Relaxed structures from a DFT study of the intrinsic stacking fault on (111) in a random zinc-blende Zn0.5Cd0.5Se alloy

They can include metastable forms and reference structures, such as a clean host or a free molecule. Learned potentials proposed many of the starting structures, and made any amorphous part.

The alloy (36 Cd, 72 Se and 36 Zn atoms), relaxed in r2SCAN:
144
Lattice="12.5066 -7.2207 0 0 14.4414 0 0 -2.4069 20.4377" pbc="T T T"
Zn 0.092 4.789 0.318
Cd 8.224 4.896 0.346
Cd 10.36 -5.946 0.367
Zn 2.148 1.229 0.429
Cd 6.167 1.188 0.412
Cd 10.529 1.189 0.436
Zn 4.111 4.798 0.431
Cd 8.338 -2.461 0.456
Zn 4.175 -2.413 0.471
Zn 2.153 8.386 0.477
Zn 6.186 8.389 0.461
Cd 0.127 12.042 0.519
Se 12.488 -2.422 2.764
Se 4.211 -2.284 2.938
Se 2.24 1.118 2.917
Se 4.277 4.696 2.913
Se 6.318 8.312 2.936
Se 2.019 8.486 2.924
Se 10.251 -5.92 3
Se 8.217 4.853 2.977
Se 8.221 -2.487 3.107
Se 6.177 1.073 3.058
Se 10.56 1.324 3.077
Se 0.129 12.012 3.16
Cd 0.052 2.355 3.714
Zn 2.174 -1.216 3.811
Zn 4.209 2.362 3.787
Cd 2.114 5.98 3.761
Zn 6.224 5.984 3.795
Cd 4.208 9.661 3.795
Zn 8.223 -4.842 3.874
Zn 6.239 -1.249 3.888
Cd 10.421 -1.194 3.872
Cd 8.293 2.393 3.891
Cd 10.397 6.038 3.857
Zn 0.09 9.651 3.91
Se 2.131 -1.358 6.277
Se 0.008 2.426 6.338
Se 4.262 2.454 6.255
Se 6.3 5.95 6.275
Se 8.18 -4.877 6.351
Se 6.391 -1.313 6.368
Se 1.982 6.094 6.4
Se 0.138 9.573 6.389
Se 4.192 9.733 6.44
Se 10.444 -1.03 6.512
Se 8.198 2.339 6.52
Se 10.256 6.087 6.483
Zn 6.239 -3.63 7.243
Cd 10.347 -3.588 7.223
Cd 0.037 -0.049 7.203
Cd 4.225 -0.025 7.208
Zn 8.317 -0.011 7.221
Zn 6.215 3.645 7.171
Cd 10.433 3.561 7.22
Zn 8.208 7.237 7.19
Zn 2.123 10.795 7.226
Cd 2.136 3.627 7.304
Cd 4.202 7.224 7.275
Zn 0.025 7.264 7.298
Se 6.068 3.718 9.641
Se 6.128 -3.706 9.723
Se 8.301 0.022 9.669
Se 8.183 7.349 9.659
Se 2.175 10.712 9.715
Se 4.01 -0.092 9.85
Se 0.133 0.063 9.831
Se 10.424 3.661 9.842
Se 0.177 7.153 9.778
Se 10.588 -3.515 9.855
Se 2.151 3.583 9.945
Se 4.195 7.163 9.921
Zn 4.139 -2.472 10.54
Cd 10.407 -6.027 10.642
Cd 8.285 -2.442 10.583
Cd 10.482 1.159 10.645
Cd 6.161 1.254 10.592
Cd 8.226 4.884 10.642
Zn 2.174 8.385 10.587
Zn 6.197 8.415 10.645
Zn 2.086 1.223 10.712
Zn 0.136 4.815 10.651
Zn 4.147 4.815 10.718
Cd 0.105 12.034 10.735
Se 4.189 -2.376 13.001
Se 0.148 4.746 13.126
Se 6.305 8.266 13.138
Se 2.278 8.371 13.056
Se 8.337 -2.374 13.205
Se 1.924 1.251 13.174
Se 6.199 1.394 13.228
Se 4.19 4.764 13.206
Se 10.364 -6.189 13.283
Se 10.451 1.395 13.287
Se 8.275 4.827 13.303
Se 12.397 4.911 13.371
Zn 4.241 7.135 13.918
Cd 10.469 -3.661 14.04
Zn 2.141 3.572 14.001
Cd 0.092 7.24 14
Cd 2.104 10.826 14.023
Zn 12.467 -7.168 14.103
Cd 6.22 -3.684 14.075
Cd 4.095 0.037 14.083
Cd 8.305 0.093 14.123
Zn 6.24 3.675 14.101
Zn 10.347 3.731 14.088
Zn 8.319 7.158 14.095
Se 4.219 7.162 16.392
Se 2.131 3.447 16.484
Se 0.011 0.213 16.576
Se 6.362 3.521 16.567
Se 10.317 3.742 16.557
Se 0.005 7.22 16.625
Se 8.44 7.194 16.569
Se 10.245 -3.636 16.682
Se 6.201 -3.489 16.724
Se 4.123 -0.008 16.741
Se 2.204 10.929 16.653
Se 8.155 -0.067 16.755
Zn 10.418 -5.983 17.402
Cd 10.34 1.253 17.423
Cd 0.009 4.711 17.435
Zn 8.286 4.858 17.377
Zn 4.171 -2.353 17.533
Zn 8.266 -2.409 17.503
Zn 2.096 1.192 17.492
Zn 6.163 1.201 17.456
Cd 4.203 4.754 17.491
Cd 2.18 8.429 17.487
Cd 6.271 8.416 17.485
Cd 0 12.156 17.453
Se 8.172 4.957 19.842
Se 10.553 -5.898 19.861
Se 6.066 1.257 19.911
Se 4.035 -2.518 19.984
Se 8.346 -2.399 19.954
Se 2.118 1.176 20
Se 10.443 1.282 20.049
Se 0.11 -2.309 20.102
Se 0.202 4.742 20.068
Se 2.248 8.307 20.122
Se 6.125 8.329 20.131
Se 4.162 4.767 20.159

The alloy (36 Cd, 72 Se and 36 Zn atoms), relaxed in r2SCAN:
144
Lattice="12.5066 -7.2207 0 0 14.4414 0 2.0844 1.2035 20.4351" pbc="T T T"
Zn 0.094 4.792 0.32
Cd 8.339 -2.459 0.443
Zn 2.148 1.232 0.434
Cd 6.167 1.184 0.41
Cd 10.542 1.207 0.441
Zn 4.113 4.788 0.433
Cd 8.234 4.899 0.355
Cd 10.355 8.494 0.362
Zn 2.152 8.386 0.483
Zn 6.188 8.386 0.458
Cd 0.123 12.048 0.527
Zn 4.178 12.028 0.472
Se 12.488 -2.423 2.763
Se 2.238 1.115 2.922
Se 4.28 4.687 2.916
Se 6.315 8.307 2.932
Se 2.017 8.485 2.93
Se 4.206 12.157 2.94
Se 8.221 4.85 2.986
Se 10.246 8.516 2.995
Se 8.218 -2.484 3.097
Se 6.176 1.074 3.058
Se 10.562 1.334 3.082
Se 12.632 4.793 3.169
Cd 12.554 -4.869 3.705
Zn 4.207 2.355 3.796
Cd 2.118 5.976 3.754
Zn 6.225 5.981 3.797
Cd 4.209 9.66 3.795
Zn 2.171 13.224 3.822
Zn 6.234 -1.249 3.883
Cd 10.419 -1.19 3.855
Cd 8.291 2.389 3.904
Zn 12.6 2.433 3.922
Cd 10.396 6.04 3.874
Zn 8.218 9.602 3.86
Se 12.504 -4.79 6.328
Se 4.255 2.444 6.265
Se 6.303 5.952 6.279
Se 8.175 9.569 6.333
Se 2.118 13.087 6.293
Se 6.378 -1.308 6.362
Se 12.652 2.354 6.402
Se 1.996 6.092 6.392
Se 4.198 9.745 6.44
Se 10.451 -1.022 6.494
Se 8.196 2.334 6.536
Se 10.257 6.09 6.501
Cd 10.335 -3.578 7.197
Cd 4.212 -0.034 7.237
Zn 8.315 -0.031 7.209
Zn 6.206 3.644 7.169
Cd 10.435 3.559 7.23
Cd 12.539 7.189 7.225
Zn 8.207 7.251 7.189
Zn 2.131 10.796 7.243
Zn 6.248 10.82 7.242
Zn 12.546 0.035 7.287
Cd 2.123 3.624 7.299
Cd 4.207 7.238 7.269
Se 6.038 3.719 9.638
Se 8.287 -0.034 9.654
Se 8.179 7.385 9.658
Se 2.196 10.707 9.736
Se 6.154 10.747 9.722
Se 10.563 -3.504 9.825
Se 12.702 -0.09 9.765
Se 3.982 -0.108 9.885
Se 2.114 3.586 9.94
Se 10.425 3.648 9.855
Se 4.196 7.191 9.914
Se 12.62 7.317 9.854
Cd 6.163 1.24 10.538
Cd 10.478 1.114 10.565
Cd 8.212 4.902 10.57
Zn 2.165 8.376 10.614
Zn 4.172 11.949 10.574
Cd 8.298 -2.462 10.686
Zn 12.597 -2.42 10.664
Zn 4.1 4.844 10.673
Cd 12.623 4.827 10.695
Zn 6.192 8.44 10.663
Cd 10.389 8.452 10.679
Zn 2.071 1.244 10.754
Se 4.382 11.959 13.041
Se 12.467 -2.556 13.143
Se 4.021 4.863 13.141
Se 2.217 8.35 13.092
Se 10.439 1.211 13.193
Se 1.967 1.307 13.228
Se 6.289 1.267 13.164
Se 8.272 5.009 13.215
Se 6.267 8.381 13.167
Se 8.379 -2.579 13.326
Se 12.559 5.01 13.326
Se 10.37 8.424 13.329
Cd 12.564 -0.071 14.047
Cd 4.148 -0.011 13.985
Zn 2.038 3.665 14.026
Zn 4.218 7.185 13.961
Zn 6.3 10.714 13.987
Cd 2.199 10.831 14
Zn 10.461 -3.676 14.08
Cd 8.338 -0.057 14.149
Cd 6.176 3.7 14.146
Cd 10.386 3.692 14.076
Zn 8.312 7.286 14.092
Zn 12.462 7.353 14.081
Se 6.281 10.755 16.445
Se 2.096 3.815 16.517
Se 4.213 7.053 16.455
Se 12.424 7.358 16.548
Se 10.559 -3.639 16.559
Se 4.276 0.093 16.629
Se 8.447 7.134 16.562
Se 2.09 10.82 16.623
Se 12.335 -0.033 16.681
Se 10.237 3.541 16.724
Se 8.295 0.118 16.785
Se 6.208 3.613 16.785
Zn 12.527 -2.38 17.399
Cd 12.419 4.86 17.397
Cd 2.102 8.314 17.431
Zn 10.385 8.465 17.361
Cd 8.372 -2.44 17.472
Zn 10.365 1.213 17.516
Cd 2.096 1.337 17.457
Zn 6.241 1.25 17.529
Zn 4.164 4.805 17.479
Zn 8.264 4.817 17.463
Cd 6.279 8.335 17.507
Cd 4.243 12.051 17.505
Se 10.256 8.564 19.829
Se 12.645 -2.289 19.855
Se 8.162 4.869 19.918
Se 6.114 1.092 19.985
Se 10.445 1.222 19.964
Se 4.197 4.788 19.991
Se 12.532 4.901 20.029
Se 2.195 1.307 20.102
Se 2.289 8.354 20.065
Se 4.329 11.92 20.135
Se 8.212 11.935 20.126
Se 6.244 8.369 20.169

The alloy (36 Cd, 72 Se and 36 Zn atoms), relaxed in r2SCAN:
144
Lattice="12.5066 -7.2207 0 0 14.4414 0 -2.0844 1.2035 20.4288" pbc="T T T"
Zn 0.09 4.782 0.315
Cd 10.349 -5.959 0.375
Zn 2.151 1.22 0.435
Cd 6.164 1.202 0.421
Cd 10.537 1.196 0.434
Zn 4.117 4.789 0.441
Cd 8.22 4.903 0.364
Cd 8.348 -2.456 0.455
Zn 4.175 -2.409 0.469
Zn 2.152 8.387 0.473
Zn 6.19 8.386 0.461
Cd 0.134 12.039 0.523
Se -0.02 4.792 2.76
Se 4.205 -2.278 2.937
Se 2.242 1.113 2.924
Se 4.283 4.686 2.922
Se 6.321 8.305 2.935
Se 2.015 8.487 2.922
Se 8.217 4.853 2.994
Se 10.246 8.511 3.007
Se 8.224 -2.486 3.105
Se 6.176 1.08 3.066
Se 10.562 1.331 3.077
Se 0.126 12.015 3.166
Cd 0.05 2.348 3.708
Cd 2.116 5.978 3.743
Zn 2.169 -1.217 3.827
Zn 4.204 2.357 3.809
Zn 6.222 5.983 3.812
Cd 4.21 9.662 3.774
Zn 6.239 -1.247 3.878
Cd 10.424 -1.189 3.859
Cd 8.296 2.391 3.906
Cd 10.397 6.033 3.886
Zn 8.219 9.6 3.87
Zn 0.089 9.656 3.916
Se 0.001 2.426 6.333
Se 4.245 2.446 6.279
Se 6.288 5.957 6.293
Se 8.168 9.569 6.344
Se 2.107 13.09 6.296
Se 6.393 -1.306 6.357
Se 1.989 6.099 6.381
Se 0.136 9.588 6.397
Se 4.2 9.749 6.417
Se 10.45 -1.016 6.497
Se 8.19 2.339 6.537
Se 10.244 6.081 6.514
Cd 10.336 -3.577 7.184
Cd 4.221 -0.048 7.216
Zn 8.321 -0.019 7.222
Zn 6.201 3.645 7.178
Zn 8.198 7.25 7.201
Zn 2.138 10.792 7.223
Zn 6.236 10.828 7.241
Cd 0.015 14.407 7.239
Cd 2.115 3.641 7.31
Cd 10.423 3.551 7.26
Zn 0.038 7.272 7.273
Cd 4.188 7.253 7.274
Se 6.041 3.722 9.649
Se 8.3 -0.008 9.669
Se 0.199 7.152 9.747
Se 8.163 7.391 9.672
Se 2.214 10.683 9.712
Se 6.131 10.766 9.722
Se 10.565 -3.494 9.812
Se 4.006 -0.145 9.861
Se 0.094 0.089 9.871
Se 10.406 3.63 9.888
Se 4.17 7.222 9.919
Se 2.105 3.612 9.952
Cd 6.151 1.237 10.546
Cd 8.291 -2.456 10.643
Cd 10.5 1.098 10.629
Cd 8.205 4.915 10.604
Zn 4.147 11.928 10.63
Cd 0.139 12.014 10.639
Cd 10.369 -5.967 10.686
Zn 2.109 1.231 10.662
Zn 0.072 4.844 10.658
Zn 4.107 4.874 10.658
Zn 2.139 8.387 10.668
Zn 6.171 8.466 10.654
Se 2.128 1.249 13.1
Se -0.149 4.872 13.132
Se 4.138 4.983 13.116
Se 4.22 11.845 13.13
Se 6.283 1.245 13.173
Se 2.098 8.371 13.171
Se 6.216 8.436 13.153
Se 10.294 -5.915 13.336
Se 8.286 -2.571 13.277
Se 10.57 1.1 13.27
Se 8.353 5.033 13.252
Se 0.229 11.963 13.264
Cd 0.001 0.03 14.042
Cd 10.473 3.631 14.005
Zn 0.087 7.159 14.037
Zn 4.181 7.275 13.985
Zn 2.199 10.702 14
Zn 6.244 10.739 14.045
Zn 10.396 -3.554 14.077
Cd 4.186 -0.095 14.062
Cd 8.359 -0.069 14.096
Cd 2.03 3.695 14.077
Cd 6.224 3.706 14.106
Zn 8.249 7.356 14.068
Se 6.365 -3.656 16.529
Se 0.07 7.046 16.51
Se 4.299 7.117 16.479
Se 8.233 7.355 16.534
Se 2.166 10.743 16.453
Se 10.446 -3.398 16.555
Se 10.41 3.612 16.639
Se 8.154 -0.037 16.721
Se 0.113 0.105 16.674
Se 4.128 0.11 16.717
Se 6.074 3.539 16.735
Se 2.051 3.609 16.733
Zn 6.196 8.457 17.348
Zn 8.338 -2.399 17.39
Cd 10.441 1.099 17.422
Zn 4.091 4.82 17.433
Cd 8.243 4.873 17.428
Cd 10.414 -5.889 17.455
Cd 4.224 -2.42 17.494
Zn 6.174 1.203 17.513
Zn 2.097 1.258 17.517
Zn 0.022 4.79 17.5
Cd 2.166 8.321 17.503
Cd 0.096 12.033 17.466
Se 6.081 8.562 19.816
Se 8.469 -2.304 19.851
Se 3.987 4.877 19.892
Se 1.959 1.097 19.974
Se 6.26 1.222 19.961
Se 0.036 4.778 20.002
Se -1.978 1.301 20.103
Se 8.354 4.903 20.051
Se -1.881 8.348 20.061
Se 0.167 11.917 20.11
Se 4.049 11.941 20.136
Se 2.082 8.368 20.165

The alloy (36 Cd, 72 Se and 36 Zn atoms), relaxed in r2SCAN:
144
Lattice="12.5066 -7.2207 0 0 14.4414 0 2.0844 1.2035 20.4333" pbc="T T T"
Zn 0.13 4.8 0.319
Cd 8.221 4.911 0.345
Cd 10.364 -5.92 0.385
Cd 8.36 -2.468 0.445
Zn 2.159 1.234 0.436
Cd 6.155 1.193 0.405
Cd 10.544 1.183 0.421
Zn 4.133 4.799 0.442
Zn 2.156 8.382 0.483
Zn 6.2 8.392 0.465
Cd 0.108 12.034 0.516
Zn 4.167 12.024 0.468
Se 12.505 -2.418 2.761
Se 2.246 1.119 2.926
Se 4.294 4.691 2.922
Se 6.324 8.313 2.942
Se 2.021 8.483 2.926
Se 4.201 12.159 2.934
Se 6.176 1.076 3.05
Se 8.224 4.859 2.977
Se 10.253 8.532 3.015
Se 8.226 -2.484 3.1
Se 10.569 1.324 3.063
Se 12.632 4.791 3.161
Cd 12.567 -4.86 3.718
Zn 4.214 2.357 3.803
Cd 2.131 5.978 3.759
Zn 6.234 5.988 3.808
Cd 4.21 9.663 3.789
Zn 2.168 13.225 3.82
Zn 6.235 -1.249 3.868
Cd 10.429 -1.194 3.856
Cd 8.299 2.391 3.873
Zn 12.598 2.431 3.909
Cd 10.401 6.045 3.866
Zn 8.222 9.609 3.882
Se 12.517 -4.789 6.343
Se 6.374 -1.31 6.347
Se 4.261 2.444 6.272
Se 6.303 5.959 6.288
Se 2.113 13.083 6.29
Se 12.64 2.351 6.388
Se 1.997 6.094 6.394
Se 8.179 9.576 6.358
Se 4.188 9.75 6.433
Se 10.452 -1.028 6.495
Se 8.192 2.33 6.505
Se 10.253 6.094 6.494
Cd 10.351 -3.578 7.224
Cd 4.212 -0.04 7.23
Zn 8.31 -0.03 7.188
Zn 6.218 3.646 7.166
Cd 10.42 3.558 7.206
Cd 12.536 7.184 7.228
Zn 8.21 7.253 7.204
Zn 2.114 10.79 7.234
Zn 6.236 10.825 7.241
Zn 12.545 0.038 7.283
Cd 2.137 3.631 7.311
Cd 4.203 7.248 7.27
Se 8.275 -0.034 9.629
Se 6.072 3.728 9.637
Se 8.188 7.384 9.676
Se 2.153 10.696 9.727
Se 6.125 10.76 9.72
Se 12.702 -0.081 9.763
Se 10.396 3.629 9.828
Se 10.604 -3.499 9.855
Se 3.989 -0.118 9.879
Se 4.19 7.222 9.915
Se 12.628 7.299 9.857
Se 2.161 3.605 9.952
Cd 10.466 1.102 10.55
Cd 6.16 1.246 10.529
Cd 8.299 -2.471 10.627
Cd 8.232 4.907 10.62
Zn 2.149 8.38 10.642
Zn 4.117 11.936 10.565
Zn 12.646 -2.397 10.675
Zn 2.089 1.248 10.716
Cd 12.578 4.805 10.695
Zn 4.153 4.878 10.664
Cd 10.407 8.447 10.682
Zn 6.195 8.455 10.651
Se 4.109 11.841 13.034
Se 4.24 4.972 13.127
Se 2.186 8.327 13.133
Se 6.284 8.424 13.147
Se 12.678 -2.46 13.155
Se 10.367 1.144 13.174
Se 6.237 1.222 13.155
Se 1.958 1.295 13.171
Se 8.347 -2.591 13.256
Se 12.292 4.876 13.318
Se 8.289 5.003 13.275
Se 10.411 8.452 13.331
Zn 4.209 9.535 13.917
Cd 6.191 -1.271 14.001
Cd 12.529 2.344 14.043
Zn 2.168 5.981 13.991
Zn 6.231 6.105 14.04
Zn 8.312 9.538 14.041
Cd 2.063 13.23 13.996
Zn 12.463 -4.772 14.053
Cd 10.491 -1.303 14.104
Cd 4.134 2.506 14.064
Zn 10.314 6.121 14.129
Cd 8.322 2.495 14.151
Se 4.196 9.615 16.386
Se 12.368 -4.726 16.545
Se 2.158 5.81 16.486
Se 6.204 5.894 16.524
Se 8.354 9.594 16.5
Se 6.297 -1.021 16.63
Se 10.218 6.119 16.599
Se 2.089 13.287 16.625
Se 10.562 -1.131 16.738
Se 12.406 2.322 16.679
Se 4.305 2.478 16.701
Se 8.358 2.425 16.8
Zn 12.573 -2.393 17.392
Zn 8.247 4.83 17.422
Cd 12.401 4.855 17.403
Cd 2.126 8.309 17.386
Zn 10.351 8.487 17.358
Cd 8.371 -2.403 17.501
Zn 10.404 1.205 17.519
Cd 2.061 1.33 17.497
Zn 6.282 1.265 17.517
Zn 4.212 4.79 17.482
Cd 6.246 8.352 17.508
Cd 4.23 12.025 17.488
Se 10.274 8.585 19.833
Se 12.683 -2.27 19.853
Se 8.157 4.871 19.888
Se 6.114 1.084 19.974
Se 10.43 1.214 19.97
Se 4.232 4.79 19.994
Se 12.51 4.887 20.036
Se 2.306 8.355 20.03
Se 2.193 1.309 20.139
Se 4.318 11.908 20.122
Se 8.215 11.943 20.149
Se 6.255 8.377 20.171

The alloy (36 Cd, 72 Se and 36 Zn atoms), relaxed in r2SCAN:
144
Lattice="12.5066 -7.2207 0 0 14.4414 0 -2.0844 1.2035 20.4321" pbc="T T T"
Zn 0.123 4.778 0.319
Cd 8.217 4.905 0.347
Cd 10.363 -5.958 0.367
Zn 2.159 1.222 0.437
Cd 6.144 1.192 0.385
Cd 10.514 1.2 0.437
Zn 4.146 4.787 0.447
Cd 8.335 -2.464 0.469
Zn 2.155 8.392 0.468
Zn 6.197 8.381 0.485
Zn 4.156 12.033 0.455
Cd 0.101 12.057 0.519
Se 0.002 4.79 2.766
Se 4.202 -2.278 2.925
Se 2.243 1.111 2.923
Se 4.297 4.686 2.926
Se 2.023 8.491 2.919
Se 6.172 1.073 3.035
Se 8.219 4.852 2.978
Se 6.327 8.308 2.956
Se 10.252 8.514 3.002
Se 8.226 -2.486 3.117
Se 10.558 1.329 3.077
Se 0.119 12.015 3.16
Cd 0.054 2.348 3.714
Cd 2.132 5.985 3.747
Zn 2.167 -1.221 3.817
Zn 4.213 2.352 3.799
Zn 6.235 5.982 3.819
Cd 4.211 9.668 3.783
Zn 6.233 -1.247 3.87
Cd 10.437 -1.195 3.855
Cd 8.284 2.388 3.884
Cd 10.392 6.037 3.879
Zn 8.231 9.601 3.884
Zn 0.09 9.653 3.905
Se 6.38 -1.309 6.348
Se 0.014 2.433 6.337
Se 4.268 2.442 6.269
Se 6.311 5.954 6.301
Se 2.109 13.084 6.286
Se 2.001 6.102 6.385
Se 0.134 9.577 6.385
Se 8.185 9.572 6.361
Se 4.194 9.746 6.427
Se 10.453 -1.027 6.497
Se 8.188 2.329 6.514
Se 10.252 6.085 6.505
Cd 10.355 -3.579 7.222
Cd 4.213 -0.045 7.217
Zn 8.314 -0.029 7.199
Cd 10.418 3.549 7.222
Zn 6.217 3.644 7.185
Zn 8.217 7.254 7.218
Zn 2.122 10.789 7.224
Zn 6.237 10.824 7.235
Cd 0.025 14.409 7.225
Cd 2.143 3.638 7.293
Cd 4.209 7.245 7.274
Zn 0.04 7.263 7.276
Se 8.276 -0.023 9.643
Se 6.072 3.721 9.659
Se 8.199 7.394 9.693
Se 2.166 10.693 9.715
Se 6.119 10.763 9.714
Se 10.384 3.623 9.845
Se 0.199 7.145 9.753
Se 10.601 -3.492 9.853
Se 3.981 -0.129 9.862
Se 0.1 0.098 9.853
Se 2.167 3.609 9.934
Se 4.203 7.212 9.92
Cd 6.141 1.231 10.541
Cd 8.29 -2.467 10.614
Cd 10.476 1.096 10.577
Zn 0.145 4.826 10.65
Cd 8.225 4.919 10.64
Zn 2.162 8.376 10.625
Zn 4.119 11.936 10.58
Cd 0.082 12.031 10.641
Cd 10.401 -5.968 10.734
Zn 2.089 1.248 10.68
Zn 4.151 4.869 10.688
Zn 6.2 8.464 10.652
Se 1.976 1.29 13.128
Se 0.185 4.76 13.125
Se 2.205 8.33 13.109
Se 6.287 8.456 13.147
Se 4.113 11.851 13.054
Se 8.331 -2.584 13.241
Se 10.396 1.13 13.206
Se 6.196 1.197 13.169
Se 4.228 4.961 13.158
Se 8.277 5.041 13.297
Se -0.186 12.11 13.259
Se 10.41 -5.94 13.391
Zn 4.203 9.543 13.928
Zn 0.018 2.457 14.041
Zn 2.146 6 13.988
Zn 6.198 6.154 14.045
Cd 0.063 9.593 14.008
Cd 2.063 13.246 14.003
Cd 6.197 -1.283 14.07
Cd 10.499 -1.347 14.083
Cd 4.111 2.492 14.12
Cd 8.306 2.496 14.052
Zn 10.362 6.131 14.078
Zn 8.289 9.579 14.109
Se 4.207 9.607 16.41
Se 0.155 2.472 16.531
Se 2.055 5.877 16.488
Se 6.042 6.129 16.528
Se 10.403 6.06 16.523
Se 2.167 -1.022 16.631
Se 0.045 9.602 16.63
Se 8.183 9.688 16.586
Se 10.495 -1.438 16.715
Se 6.381 -1.13 16.711
Se 8.219 2.343 16.686
Se 4.187 2.428 16.769
Zn 6.16 8.473 17.346
Cd 10.441 -5.899 17.423
Zn 8.353 -2.423 17.443
Zn 4.092 4.828 17.391
Cd 8.216 4.884 17.392
Cd 4.221 -2.429 17.518
Cd 10.415 1.101 17.468
Zn 6.22 1.203 17.507
Zn 2.104 1.277 17.47
Zn 0.091 4.739 17.493
Cd 2.166 8.32 17.521
Cd 0.051 12.093 17.481
Se 6.084 8.573 19.821
Se 8.479 -2.285 19.897
Se 1.935 1.089 19.935
Se 3.995 4.869 19.862
Se 6.25 1.208 19.961
Se 0.079 4.771 20.001
Se 8.341 4.899 20.022
Se -1.966 1.311 20.078
Se -1.89 8.352 20.1
Se 0.136 11.929 20.121
Se 2.093 8.366 20.184
Se 4.035 11.931 20.155

The alloy (36 Cd, 72 Se and 36 Zn atoms), relaxed in r2SCAN:
144
Lattice="12.5066 -7.2207 0 0 14.4414 0 0 -2.4069 20.4333" pbc="T T T"
Zn 0.103 4.799 0.32
Cd 10.363 -5.906 0.374
Cd 8.339 -2.473 0.445
Cd 6.149 1.135 0.403
Zn 2.157 1.206 0.433
Cd 10.523 1.151 0.421
Cd 8.215 4.907 0.359
Zn 4.164 -2.429 0.46
Zn 4.124 4.789 0.452
Zn 2.152 8.389 0.474
Zn 6.186 8.407 0.479
Cd 0.122 12.026 0.506
Se 12.491 -2.419 2.763
Se 4.201 -2.29 2.924
Se 2.251 1.108 2.921
Se 4.284 4.695 2.934
Se 2.01 8.488 2.917
Se 10.254 -5.911 3.007
Se 6.173 1.064 3.048
Se 8.216 4.859 2.992
Se 6.319 8.319 2.952
Se 8.221 -2.489 3.095
Se 10.557 1.312 3.065
Se 0.125 12.006 3.154
Cd 0.065 2.355 3.707
Zn 2.167 -1.225 3.814
Zn 4.214 2.357 3.797
Cd 2.117 5.984 3.757
Zn 6.227 5.99 3.817
Cd 4.199 9.66 3.791
Zn 8.226 -4.836 3.883
Zn 6.233 -1.257 3.87
Cd 10.42 -1.2 3.871
Cd 8.292 2.387 3.874
Cd 10.402 6.043 3.86
Zn 0.08 9.647 3.906
Se 2.114 -1.355 6.281
Se 6.384 -1.311 6.347
Se 0.015 2.437 6.333
Se 4.265 2.449 6.265
Se 6.305 5.959 6.299
Se 8.184 -4.862 6.358
Se 1.997 6.106 6.395
Se 0.133 9.571 6.385
Se 4.186 9.75 6.433
Se 10.453 -1.028 6.508
Se 8.194 2.331 6.507
Se 10.25 6.092 6.49
Zn 6.235 -3.618 7.235
Cd 10.358 -3.581 7.231
Cd 0.024 -0.034 7.209
Cd 4.219 -0.038 7.207
Zn 8.314 -0.024 7.202
Zn 6.22 3.642 7.174
Cd 10.424 3.558 7.21
Zn 8.212 7.258 7.206
Zn 2.113 10.796 7.227
Cd 2.14 3.64 7.301
Cd 4.207 7.25 7.28
Zn 0.038 7.262 7.296
Se 8.287 -0.022 9.645
Se 6.079 3.711 9.648
Se 6.116 -3.68 9.712
Se 8.189 7.396 9.68
Se 2.157 10.708 9.718
Se 0.108 0.089 9.836
Se 10.414 3.625 9.833
Se 0.201 7.14 9.777
Se 10.6 -3.495 9.863
Se 3.997 -0.119 9.851
Se 2.165 3.609 9.942
Se 4.205 7.219 9.924
Zn 4.119 -2.494 10.562
Cd 8.284 -2.468 10.612
Cd 10.478 1.106 10.589
Cd 6.158 1.228 10.558
Cd 8.246 4.911 10.591
Zn 2.164 8.394 10.624
Cd 10.404 -5.986 10.702
Zn 2.093 1.24 10.663
Zn 0.143 4.815 10.684
Zn 4.163 4.869 10.669
Zn 6.2 8.469 10.669
Cd 0.084 12.045 10.693
Se 4.116 -2.564 13.033
Se 1.98 1.266 13.109
Se 4.254 4.962 13.132
Se 2.218 8.368 13.107
Se 8.312 -2.584 13.238
Se 6.224 1.186 13.188
Se 10.39 1.161 13.219
Se 0.184 4.737 13.167
Se 8.314 5.028 13.243
Se 6.294 8.467 13.171
Se 12.324 4.916 13.316
Se 10.412 -5.974 13.354
Zn 2.177 6.024 13.929
Zn 4.217 9.593 13.939
Zn 0.011 2.389 14.036
Zn 6.254 6.133 13.992
Cd 0.066 9.605 14.025
Zn 8.332 -4.865 14.098
Cd 6.186 -1.29 14.114
Cd 10.478 -1.33 14.053
Cd 2.087 -1.193 14.055
Cd 4.112 2.489 14.063
Cd 8.3 2.522 14.101
Zn 10.337 6.129 14.137
Se 2.118 6.008 16.395
Se 4.22 9.809 16.422
Se 0.069 2.197 16.524
Se 6.277 6.016 16.461
Se 8.447 -4.747 16.573
Se 10.268 6.096 16.61
Se 10.314 -1.295 16.683
Se 2.235 -1.14 16.693
Se 4.119 2.28 16.699
Se 12.501 2.434 16.652
Se 8.124 2.51 16.742
Se 6.258 -1.202 16.769
Zn 10.445 -5.982 17.363
Cd 0.041 4.705 17.392
Zn 8.239 4.898 17.404
Cd 2.191 8.439 17.438
Zn 4.2 -2.391 17.469
Zn 8.3 -2.442 17.458
Zn 2.108 1.158 17.537
Zn 6.162 1.18 17.495
Cd 10.319 1.223 17.459
Cd 4.185 4.79 17.528
Cd 12.496 4.93 17.486
Cd 6.266 8.465 17.45
Se 10.571 -5.867 19.83
Se 4.02 -2.559 19.933
Se 8.336 -2.422 19.92
Se 6.07 1.221 19.95
Se 8.172 4.979 19.87
Se 2.127 1.162 20.034
Se 0.217 4.742 20.034
Se 0.1 -2.309 20.134
Se 10.423 1.259 20.083
Se 2.242 8.297 20.082
Se 6.121 8.336 20.102
Se 4.17 4.765 20.19
